Relaxed structures: Ia-3 Lu2O3(110) on P-3m1 Pr2O3(0001)

2 cells of Lu2O3(110) on 11 of Pr2O3(0001), with [001] along [5-4-10]; the film is strained by +1.6% and −4.7% in the plane and +1.4% along its normal. The learned potential PET-MAD placed the film on the substrate, for up to three pairs of terminations. DFT then relaxed up to 6 Å on each side of the interface, with the rest of the substrate held and the rest of the film rigid, and the same atoms of each slab alone.

The strained slab of Ia-3 Lu2O3(110) alone (80 Lu and 120 O atoms), relaxed in r2SCAN+rVV10:
200
Lattice="-1.9409 10.0852 0 -13.5862 -3.3617 0 0 0 30.24" pbc="T T F"
O -5.591 1.962 6.719
O -2.415 2.927 6.653
O -13.355 5.324 6.719
O -10.178 6.289 6.653
O -1.71 0.034 6.809
O -12.774 0.903 6.847
Lu -7.422 2.988 6.831
O -9.474 3.395 6.809
Lu -15.185 6.35 6.831
O -6.951 7.626 6.847
Lu -11.115 2.095 7.083
Lu -4.292 3.74 7.054
Lu -12.056 7.102 7.054
Lu -5.292 8.818 7.083
O -12.136 -2.109 7.301
O -8.955 -1.186 7.306
Lu -1.203 4.514 7.27
O -6.313 4.615 7.301
O -3.132 5.537 7.306
Lu -8.966 7.875 7.27
Lu -2.256 1.587 8.318
Lu -10.02 4.949 8.318
O -3.818 0 8.623
O -10.617 0.82 8.599
O -7.636 1.985 8.627
O -11.582 3.361 8.623
O -4.795 7.543 8.599
O -1.813 8.708 8.627
Lu -12.337 -0.507 8.668
Lu -5.575 1.183 8.738
Lu -13.339 4.544 8.738
Lu -6.515 6.216 8.668
O -6.635 -0.706 8.9
O -14.398 2.656 8.9
O -4.013 2.786 8.911
O -0.861 3.169 8.91
O -11.776 6.148 8.911
O -8.625 6.531 8.91
Lu -8.679 0.04 9.016
Lu -2.857 6.764 9.016
O -12.157 -2.061 10.24
O -6.335 4.662 10.24
O -1.791 0.681 10.339
O -9.554 4.042 10.339
Lu -10.899 2.212 10.366
Lu -5.077 8.936 10.366
O -8.816 -1.536 10.49
O -2.993 5.187 10.49
Lu -7.7 2.968 10.601
Lu -0.901 4.619 10.593
Lu -8.664 7.981 10.593
Lu -1.878 9.691 10.601
O -12.402 0.698 10.681
O -6.579 7.422 10.681
O -5.845 1.872 10.811
Lu -4.489 3.689 10.833
O -13.609 5.234 10.811
Lu -12.253 7.051 10.833
O -9.073 1.262 10.919
O -3.25 7.985 10.919
Lu -12.537 -0.914 12.151
O -6.778 -0.637 12.217
O -14.542 2.724 12.217
Lu -6.714 5.81 12.151
O -3.609 -0.298 12.275
O -11.373 3.064 12.275
O -1.017 3.247 12.31
O -8.78 6.608 12.31
Lu -8.902 -0.303 12.395
Lu -2.058 1.329 12.434
Lu -9.822 4.69 12.434
Lu -3.079 6.42 12.395
O -3.779 2.532 12.529
O -11.543 5.894 12.529
O -13.572 -2.812 12.588
O -10.607 -1.627 12.562
O -7.749 3.911 12.588
O -4.784 5.096 12.562
Lu -5.348 0.919 12.675
Lu -13.112 4.281 12.675
O -9.129 1.214 13.916
O -3.307 7.937 13.916
O -12.298 0.279 13.975
Lu -14.264 1.311 13.964
O -6.475 7.002 13.975
Lu -8.441 8.035 13.964
Lu -11.087 2.111 14.246
O -5.927 2.326 14.213
Lu -4.297 3.793 14.248
O -13.691 5.688 14.213
Lu -12.061 7.155 14.248
Lu -5.265 8.834 14.246
O -8.485 -1.466 14.285
O -2.662 5.258 14.285
O -2.118 0.584 14.518
Lu -7.913 2.913 14.531
O -9.882 3.945 14.518
Lu -2.09 9.637 14.531
O -5.279 -0.351 14.577
O -13.043 3.011 14.577
Lu -9.066 -0.056 15.818
Lu -3.244 6.667 15.818
O -3.81 2.491 15.932
O -0.841 3.673 15.908
O -11.573 5.853 15.932
O -8.605 7.035 15.908
O -10.635 -1.666 15.966
O -4.813 5.057 15.966
Lu -12.356 -0.464 16.061
Lu -5.514 1.164 16.099
Lu -13.278 4.525 16.099
Lu -6.533 6.26 16.061
O -13.396 -2.383 16.185
O -10.804 1.162 16.219
O -7.573 4.34 16.185
O -4.981 7.885 16.219
O -7.637 1.5 16.278
Lu -1.879 1.775 16.343
Lu -9.643 5.137 16.343
O -1.815 8.224 16.278
O -5.351 -0.404 17.592
O -13.115 2.958 17.592
O -8.59 -0.999 17.705
Lu -4.126 3.896 17.667
O -2.767 5.724 17.705
Lu -11.889 7.258 17.667
O -2.025 0.168 17.802
O -9.789 3.529 17.802
Lu -7.692 2.952 17.918
Lu -0.902 4.633 17.918
Lu -8.666 7.995 17.918
Lu -1.869 9.675 17.918
O -5.594 2.374 18.034
O -13.358 5.735 18.034
O -12.622 0.183 18.131
O -6.799 6.906 18.131
Lu -11.262 2.007 18.168
O -2.272 2.946 18.242
O -10.035 6.308 18.242
Lu -5.44 8.731 18.168
O -13.579 -2.287 19.547
Lu -5.743 0.736 19.509
Lu -13.506 4.098 19.509
O -7.757 4.436 19.547
O -10.428 -1.964 19.608
O -7.816 1.559 19.643
O -4.605 4.759 19.608
O -1.993 8.282 19.643
Lu -8.855 -0.356 19.778
Lu -2.132 1.38 19.756
Lu -9.896 4.741 19.756
Lu -3.032 6.367 19.778
O -3.811 0.025 19.949
O -10.582 0.859 19.903
O -11.575 3.387 19.949
O -4.759 7.583 19.903
O -6.787 -1.169 19.977
Lu -12.141 -0.728 20.013
O -14.55 2.193 19.977
Lu -6.319 5.995 20.013
O -5.516 1.986 21.278
O -2.38 2.916 21.292
Lu -7.501 3.007 21.293
O -13.28 5.348 21.278
O -10.144 6.278 21.292
Lu -15.264 6.369 21.293
O -1.693 0.281 21.638
O -12.701 0.659 21.632
O -9.457 3.643 21.638
Lu -4.318 3.817 21.632
Lu -12.082 7.178 21.632
O -6.878 7.383 21.632
Lu -11.044 2.145 21.791
Lu -5.221 8.868 21.791
O -8.931 -1.046 21.88
O -3.108 5.677 21.88
O -12.095 -2.022 21.956
Lu -1.115 4.612 22.044
O -6.273 4.702 21.956
Lu -8.879 7.973 22.044
Lu -2.376 1.74 23.133
Lu -10.139 5.102 23.133
O -7.682 1.978 23.168
O -1.859 8.701 23.168
Lu -12.349 -0.509 23.345
O -3.822 0.157 23.268
Lu -5.564 1.266 23.307
O -11.586 3.519 23.268
Lu -13.328 4.627 23.307
Lu -6.527 6.214 23.345
O -6.691 -0.6 23.508
Lu -8.636 0.215 23.546
O -10.674 0.705 23.538
O -14.455 2.761 23.508
Lu -2.814 6.939 23.546
O -4.851 7.429 23.538
O -4.138 2.913 23.562
O -11.902 6.275 23.562
O -0.781 3.021 23.674
O -8.544 6.383 23.674
